Relaxed structures from a DFT study of the aqueous equilibrium [Ni(NH3)4(H2O)2]²⁺ + NH3 ⇌ [Ni(NH3)5(H2O)]²⁺ + H2O

They can include metastable forms and fragments. Learned potentials proposed many of the starting structures.

A dissolved species (17 H, 5 N, 1 Ni and 1 O atoms, charge +2, triplet), relaxed in B3LYP-D4 in a continuum of water:
24
pbc="F F F"
Ni -0.038 0.011 0.014
N 0.656 1.59 1.275
H 1.309 1.277 1.998
H 1.14 2.318 0.743
H -0.115 2.054 1.762
N 1.42 -1.325 0.82
H 1.075 -1.825 1.643
H 2.274 -0.843 1.11
H 1.706 -2.039 0.146
N -0.917 -1.585 -1.104
H -0.583 -2.511 -0.826
H -1.936 -1.604 -1.007
H -0.725 -1.496 -2.105
N 1.297 0.53 -1.556
H 2.179 0.904 -1.199
H 0.914 1.239 -2.186
H 1.537 -0.277 -2.137
N -1.551 1.318 -0.73
H -2.384 1.294 -0.137
H -1.247 2.294 -0.767
H -1.858 1.074 -1.675
O -1.428 -0.53 1.684
H -1.697 -1.463 1.675
H -1.029 -0.404 2.56

A dissolved species (15 H, 5 N and 1 Ni atoms, charge +2, triplet), relaxed in B3LYP-D4 in a continuum of water:
21
pbc="F F F"
Ni -0.088 -0.163 0.112
N 0.892 0.17 1.951
H 1.91 0.103 1.872
H 0.69 1.091 2.348
H 0.611 -0.517 2.656
N -1.764 0.877 0.859
H -2.364 1.252 0.12
H -2.356 0.269 1.432
H -1.503 1.668 1.453
N -1.283 -0.894 -1.465
H -1.953 -0.2 -1.805
H -1.832 -1.708 -1.174
H -0.734 -1.192 -2.276
N 1.372 -1.609 -0.366
H 1.155 -2.517 0.056
H 1.451 -1.77 -1.373
H 2.308 -1.354 -0.038
N 0.754 1.405 -0.942
H 0.058 2.103 -1.215
H 1.205 1.087 -1.804
H 1.469 1.898 -0.401

A dissolved species (17 H, 5 N, 1 Ni and 1 O atoms, charge +2, triplet), relaxed in B3LYP-D4 in a continuum of water:
24
pbc="F F F"
Ni -0.018 -0.041 -0.009
N -0.441 -1.105 -1.809
H 0.328 -1.07 -2.483
H -0.618 -2.095 -1.62
H -1.267 -0.748 -2.293
N 0.411 0.926 1.847
H 1.262 1.492 1.799
H 0.552 0.253 2.604
H -0.336 1.554 2.152
N -2.114 0.104 0.38
H -2.354 0.907 0.967
H -2.66 0.201 -0.479
H -2.476 -0.724 0.86
N 2.076 -0.359 -0.311
H 2.5 0.396 -0.856
H 2.276 -1.226 -0.816
H 2.597 -0.409 0.568
N 0.016 1.816 -1.041
H -0.889 2.294 -1.014
H 0.257 1.707 -2.028
H 0.699 2.466 -0.645
O -0.08 -2.01 1.055
H -0.517 -1.949 1.919
H 0.795 -2.381 1.252

A dissolved species with 12 outer waters (41 H, 5 N, 1 Ni and 13 O atoms, charge +2, triplet), relaxed in B3LYP-D4 in a continuum of water:
60
pbc="F F F"
Ni 0.243 1.595 -0.114
N -0.047 0.845 -2.1
H 0.82 0.829 -2.64
H -0.398 -0.114 -2.088
H -0.721 1.397 -2.635
N 0.494 2.282 1.907
H -0.126 3.065 2.126
H 1.445 2.603 2.103
H 0.287 1.55 2.59
N -1.874 1.572 0.236
H -2.265 2.5 0.409
H -2.398 1.174 -0.545
H -2.1 1.001 1.053
N 2.367 1.49 -0.325
H 2.659 1.044 -1.2
H 2.786 0.948 0.434
H 2.805 2.413 -0.299
N 0.195 3.597 -0.862
H -0.709 3.83 -1.279
H 0.897 3.747 -1.59
H 0.371 4.3 -0.141
O 0.232 -0.448 0.555
H 0.026 -0.598 1.513
H 1.018 -1.02 0.365
O 1.784 -2.744 2.899
H 2.436 -2.45 3.552
H 0.996 -2.169 3.043
O -0.464 -1.121 3.069
H -0.614 -0.4 3.723
H -1.352 -1.475 2.818
O 2.203 -2.259 0.214
H 2.238 -2.482 1.173
H 3.093 -1.939 -0.07
O 4.512 -1.303 -0.903
H 4.944 -0.6 -0.396
H 4.056 -0.837 -1.648
O 0.421 -3.279 -1.648
H 1.077 -2.996 -0.97
H -0.425 -2.883 -1.337
O -3.419 -0.533 -2.236
H -2.98 0.172 -2.736
H -4.072 -0.072 -1.658
O -2.804 -2.145 2.023
H -2.547 -2.083 1.069
H -3.582 -1.575 2.114
O -1.778 -1.928 -0.526
H -1.088 -1.306 -0.187
H -2.332 -1.403 -1.154
O -5.221 0.597 -0.476
H -4.87 1.396 -0.051
H -6.069 0.877 -0.856
O 1.315 -1.945 -3.839
H 0.553 -1.509 -4.25
H 0.943 -2.431 -3.055
O -0.837 0.915 4.904
H -1.243 1.702 4.507
H 0.01 1.232 5.256
O 3.073 -0.088 -2.905
H 3.599 0.216 -3.66
H 2.439 -0.757 -3.276
